Relaxed structures from a DFT study of the reaction Si-C + H2O → Si-OH + H-C of one molecule with one Si-C bond in hydrogenated amorphous silicon carbonitride (SiCN:H) with 21% H (modelled as Si46N32C26H28)

They can include metastable forms, forms that only their symmetry keeps from distorting, and reference structures, such as a clean host or a free molecule. Many lattices were held, and may come from another functional. Learned potentials proposed many of the starting structures, and made any amorphous part.

A cell of the film with the gas or its products, at a minimum along the reaction's path (26 C, 30 H, 32 N, 1 O and 46 Si atoms), relaxed in r2SCAN+rVV10:
135
Lattice="10.6766 -0.1583 -0.1676 -0.1569 11.6929 0.0446 -0.16 0.0459 11.3852" pbc="T T T"
H 2.295 1.386 0.206
Si 6.613 5.166 0.191
H 1.89 7.628 0.213
Si 3.765 9.541 0.192
C 6.722 11.158 0.211
C 3.693 11.336 0.299
H 7.477 0.347 0.474
Si 4.795 2.973 0.468
H 1.277 4.669 0.498
N 5.664 6.653 0.472
H 1.41 11.089 0.794
H 10.557 6.982 1.258
C 9.509 7.307 1.28
H 7.084 3.109 1.363
C 6.242 3.817 1.361
N 4.921 9.064 1.545
Si 9.38 9.119 1.458
H 9.881 0.614 1.722
N 4.06 2.075 1.755
Si 6.189 10.293 1.825
Si 4.018 0.33 2.004
H 8.977 6.656 1.972
Si 5.011 7.37 1.966
H 2.632 8.034 1.986
Si 1.06 11.152 2.21
H 2.619 6.331 2.335
H 0.52 1.846 2.432
H 6.002 4.076 2.396
C 7.78 9.497 2.397
C 0.082 0.848 2.545
N 0.105 9.729 2.478
H 6.314 0.806 2.643
H 4.506 2.466 2.586
C 3.159 7.261 2.554
H 6.95 6.045 2.718
C 5.682 -0.033 2.992
H 3.816 4.858 3.03
H 8.091 10.315 3.083
N 2.571 11.438 3.106
H 2.801 2.285 3.181
C 6.295 6.719 3.286
Si 7.412 8.245 3.728
H 1.329 4.476 3.845
Si 10.412 8.974 3.872
N 3.905 4.86 4.047
Si 10.273 0.408 4.122
H 8.579 1.937 4.127
O 2.965 2.327 4.141
H 3.552 3.119 4.235
N 9.084 7.862 4.269
H 0.977 8.413 4.267
N 8.677 0.96 4.408
Si 2.952 7.708 4.39
Si 5.236 5.856 4.688
N 9.992 10.398 4.698
H 1.393 2.023 4.771
H 6.22 1.957 4.795
Si 2.995 11.199 4.815
Si 2.289 4.994 4.851
N 6.491 9.123 4.912
Si 5.902 0.515 4.999
C 3.308 9.402 5.1
N 1.826 6.641 5.24
N 4.404 7.217 5.17
N 0.603 1.626 5.295
H 7.568 6.525 5.61
Si 4.94 8.736 5.603
N 4.329 0.399 5.766
Si 8.805 7.27 5.88
N 1.764 11.168 5.989
Si 8.666 0.841 6.144
H 9.531 2.956 6.149
H 2.052 3.034 6.227
C 2.463 4.024 6.395
C 5.561 5.233 6.431
Si 9.996 9.856 6.372
Si 7.035 9.695 6.478
C 6.961 11.591 6.503
H 6.512 4.704 6.591
Si 0.895 7.112 6.625
N 0.67 8.837 6.634
Si 2.189 9.644 6.581
Si 1.048 0.704 6.683
N 8.841 2.475 6.73
N 9.99 6.283 6.662
C 8.575 8.826 6.95
C 9.924 11.559 7.034
Si 4.283 3.978 7.063
H 7.72 6.005 7.308
C 5.576 8.829 7.352
Si 4.167 0.977 7.499
N 4.984 2.49 7.651
Si 5.599 6.863 7.727
Si 2.071 4.748 8.099
C 2.223 1.004 8.189
C 7.364 6.513 8.201
Si 6.997 0.31 8.311
C 1.48 6.488 8.286
C 2.816 9.544 8.332
Si 8.966 2.718 8.437
Si 10.266 5.995 8.424
N 3.665 4.552 8.504
Si 8.268 8.042 8.628
Si 4.632 9.802 8.62
Si 9.88 -0.085 8.779
N 9.166 4.447 8.773
C 5.063 11.598 8.786
N 7.407 1.96 8.864
N 10.172 1.602 9.126
Si 1.971 11.028 9.116
Si 5.888 2.697 9.231
Si 2.642 7.767 9.216
N 8.115 11.063 9.167
N 1.292 3.853 9.338
C 4.45 6.914 9.266
Si 1.189 2.134 9.423
Si 7.686 5.152 9.366
C 9.833 7.484 9.538
N 0.354 10.684 9.539
C 6.096 4.4 9.846
Si 4.424 5.146 9.832
C 7.324 8.388 10.253
N 4.732 9.319 10.304
Si 0.093 9.19 10.438
Si 5.577 7.835 10.47
Si 5.155 0.207 10.64
N 5.139 1.948 10.602
Si 7.791 10.153 10.611
C 1.946 8.518 10.926
Si 1.954 3.869 10.995
N 7.996 5.641 10.994
Si 8.652 7.199 10.988
N 1.703 2.175 11.06
N 3.623 4.322 11.196
N 9.422 9.787 11.257

A cell of the film with the gas or its products, at a minimum along the reaction's path (26 C, 30 H, 32 N, 1 O and 46 Si atoms), relaxed in r2SCAN+rVV10:
135
Lattice="10.6766 -0.1583 -0.1676 -0.1569 11.6929 0.0446 -0.16 0.0459 11.3852" pbc="T T T"
C 3.467 11.287 0.027
Si 3.666 9.47 0.082
C 6.653 11.108 0.054
Si 6.561 5.145 0.198
H 1.844 7.577 0.16
H 7.37 0.273 0.432
H 1.946 1.622 0.446
H 1.209 4.897 0.381
N 5.606 6.626 0.439
Si 4.668 2.989 0.506
H 1.325 11.174 0.823
H 10.545 7.017 1.228
C 9.49 7.316 1.26
H 6.938 3.081 1.424
C 6.126 3.821 1.388
N 4.801 8.986 1.408
Si 9.324 9.124 1.429
Si 6.107 10.154 1.549
N 3.793 2.058 1.678
Si 3.796 0.315 1.778
H 9.801 0.723 1.78
Si 4.923 7.327 1.919
H 8.98 6.655 1.959
H 2.561 8.034 1.965
Si 0.965 11.215 2.238
C 7.684 9.493 2.298
H 6.224 0.578 2.423
H 5.888 4.092 2.419
H 2.523 6.343 2.376
H 0.499 1.913 2.456
C 3.086 7.268 2.545
N 0.02 9.788 2.464
C 5.313 11.482 2.522
C 0.028 0.931 2.567
H 3.632 2.533 2.568
H 6.911 6.095 2.697
H 7.923 10.383 2.923
H 3.799 4.823 3.006
N 2.507 11.518 3.108
C 6.236 6.756 3.258
H 5.48 1.639 3.379
H 5.24 11.15 3.566
Si 7.341 8.301 3.693
H 1.345 4.404 3.841
Si 10.365 9.017 3.858
N 3.873 4.881 4.018
H 8.475 1.929 4.128
O 6.02 1.966 4.106
Si 10.286 0.464 4.152
N 9.015 7.934 4.24
H 0.917 8.414 4.215
Si 2.924 7.744 4.38
N 8.719 1.003 4.477
H 1.476 1.995 4.737
Si 5.189 5.865 4.663
N 10.023 10.446 4.705
Si 2.302 4.99 4.823
Si 3.019 11.287 4.841
N 6.45 9.222 4.869
N 4.384 7.254 5.148
C 3.304 9.466 5.102
N 1.8 6.647 5.211
N 0.697 1.648 5.296
Si 5.928 1.277 5.603
H 7.488 6.616 5.599
Si 4.926 8.774 5.58
N 4.265 0.699 5.818
Si 8.743 7.339 5.854
N 1.818 11.226 6.041
Si 8.696 0.894 6.193
H 6.482 2.48 6.213
H 2.043 3.037 6.197
H 9.538 3.057 6.201
C 2.455 4.025 6.372
C 5.52 5.246 6.416
Si 6.992 9.797 6.445
Si 9.994 9.89 6.372
C 7.101 0.023 6.531
H 6.48 4.729 6.561
N 9.928 6.336 6.623
Si 0.85 7.137 6.582
N 0.659 8.868 6.608
Si 2.181 9.684 6.61
Si 1.075 0.735 6.736
N 8.919 2.506 6.793
C 8.531 8.893 6.929
C 10.103 -0.102 6.999
Si 4.239 4.012 7.088
H 7.686 5.994 7.296
C 5.56 8.868 7.322
Si 4.028 1.047 7.626
Si 5.564 6.882 7.699
N 4.842 2.539 7.827
Si 2.016 4.774 8.056
C 1.42 6.51 8.239
C 7.326 6.519 8.178
C 2.169 1.031 8.295
Si 6.986 0.354 8.36
Si 10.214 6.027 8.389
C 2.779 9.587 8.358
Si 8.943 2.751 8.488
N 3.601 4.649 8.488
Si 8.223 8.055 8.595
Si 4.599 9.816 8.585
Si 9.886 -0.073 8.793
N 9.128 4.485 8.784
C 5.017 11.623 8.762
N 7.361 2.007 8.904
N 8.115 11.076 9.139
N 10.115 1.609 9.178
C 4.416 6.938 9.233
Si 2.598 7.779 9.166
Si 5.832 2.714 9.312
N 1.238 3.886 9.294
Si 2.009 11.08 9.33
Si 7.635 5.172 9.369
Si 1.114 2.179 9.469
C 9.784 7.499 9.509
N 0.344 10.704 9.581
Si 4.372 5.183 9.832
C 6.038 4.421 9.865
C 7.285 8.373 10.23
N 4.705 9.313 10.255
Si 5.537 7.829 10.443
Si 0.047 9.189 10.409
Si 7.768 10.135 10.539
Si 5.078 0.194 10.573
N 5.082 1.937 10.678
C 1.887 8.477 10.882
Si 1.857 3.992 10.961
N 7.947 5.641 11.004
Si 8.615 7.197 10.971
N 1.538 2.324 11.116
N 3.545 4.355 11.179
N 9.372 9.778 11.23

A cell of the film after the reaction (26 C, 30 H, 32 N, 1 O and 46 Si atoms), relaxed in r2SCAN+rVV10:
135
Lattice="10.6766 -0.1583 -0.1676 -0.1569 11.6929 0.0446 -0.16 0.0459 11.3852" pbc="T T T"
C 6.631 11.105 0.037
Si 3.647 9.452 0.061
Si 6.55 5.13 0.208
H 1.843 7.553 0.15
H 7.329 0.273 0.432
H 1.198 4.921 0.378
N 5.597 6.612 0.442
H 1.8 1.669 0.509
Si 4.636 2.974 0.509
H 1.26 11.171 0.808
H 10.533 7.036 1.252
C 9.473 7.316 1.274
H 6.905 3.05 1.431
C 6.102 3.8 1.394
N 4.776 8.964 1.379
Si 9.29 9.122 1.434
Si 6.065 10.154 1.524
Si 3.713 0.301 1.716
N 3.743 2.049 1.668
H 9.754 0.766 1.844
Si 4.906 7.317 1.914
H 8.966 6.647 1.967
H 2.544 8.014 1.966
Si 0.918 11.212 2.227
C 7.646 9.501 2.289
H 5.956 0.646 2.385
H 5.867 4.07 2.427
H 2.517 6.326 2.394
C 5.19 11.445 2.429
H 0.503 1.917 2.466
N -0.027 9.798 2.477
C 0.015 0.944 2.58
H 3.875 2.41 2.618
C 3.075 7.257 2.55
H 6.908 6.111 2.7
H 7.887 10.399 2.899
H 3.806 4.787 3.02
N 2.449 11.503 3.087
C 6.227 6.767 3.261
H 5.073 11.143 3.474
Si 7.321 8.319 3.695
H 1.347 4.408 3.847
H 7.29 1.226 3.913
Si 10.34 9.035 3.871
O 6.335 1.48 4.026
N 3.879 4.881 4.029
Si 10.349 0.473 4.181
N 8.995 7.955 4.248
H 0.899 8.447 4.232
H 8.913 2.17 4.348
Si 2.923 7.745 4.382
N 8.831 1.164 4.523
Si 5.189 5.874 4.669
N 9.994 10.471 4.722
H 1.553 1.971 4.771
Si 2.304 4.994 4.828
Si 3.01 11.283 4.814
N 6.444 9.247 4.874
C 3.296 9.466 5.098
N 1.793 6.655 5.21
N 4.382 7.261 5.154
N 0.751 1.66 5.321
Si 5.946 1.217 5.582
H 7.473 6.64 5.614
Si 4.921 8.786 5.581
N 4.271 0.703 5.782
Si 8.732 7.357 5.864
N 1.827 11.229 6.042
H 6.271 2.545 6.098
Si 8.741 0.922 6.243
H 2.04 3.049 6.205
H 9.558 3.094 6.283
C 2.461 4.033 6.377
C 5.524 5.255 6.421
Si 9.997 9.903 6.394
C 7.142 0.052 6.547
Si 6.994 9.811 6.452
H 6.485 4.74 6.568
N 9.919 6.348 6.628
Si 0.844 7.145 6.583
N 0.656 8.879 6.615
Si 2.185 9.69 6.62
Si 1.109 0.736 6.767
N 8.912 2.535 6.839
C 8.53 8.909 6.943
C 10.132 -0.089 7.029
Si 4.247 4.015 7.093
H 7.689 5.993 7.309
C 5.561 8.876 7.321
Si 4.041 1.054 7.615
Si 5.564 6.887 7.703
N 4.846 2.545 7.839
Si 2.022 4.783 8.056
C 1.416 6.516 8.237
C 7.325 6.522 8.186
C 2.187 1.035 8.315
Si 7.005 0.361 8.379
Si 10.212 6.036 8.398
C 2.778 9.598 8.367
Si 8.943 2.76 8.538
N 3.605 4.659 8.488
Si 8.22 8.059 8.607
Si 4.599 9.817 8.581
C 5.029 11.623 8.742
Si 9.905 -0.071 8.824
N 9.131 4.496 8.81
N 7.364 2.01 8.939
N 10.122 1.615 9.205
C 4.415 6.94 9.236
Si 2.596 7.783 9.162
N 8.131 11.079 9.153
Si 5.824 2.715 9.322
N 1.244 3.894 9.295
Si 7.63 5.177 9.383
Si 2.039 11.096 9.396
Si 1.123 2.19 9.478
C 9.78 7.503 9.518
N 0.359 10.713 9.616
Si 4.37 5.187 9.838
C 6.035 4.42 9.873
C 7.279 8.372 10.239
N 4.705 9.312 10.248
Si 0.045 9.191 10.42
Si 5.532 7.827 10.451
Si 7.762 10.135 10.543
Si 5.057 0.193 10.553
N 5.058 1.933 10.672
C 1.879 8.461 10.881
Si 1.851 4.012 10.967
N 7.938 5.639 11.021
Si 8.608 7.194 10.981
N 1.54 2.345 11.123
N 3.539 4.362 11.179
N 9.361 9.773 11.239
C 3.233 11.319 11.316
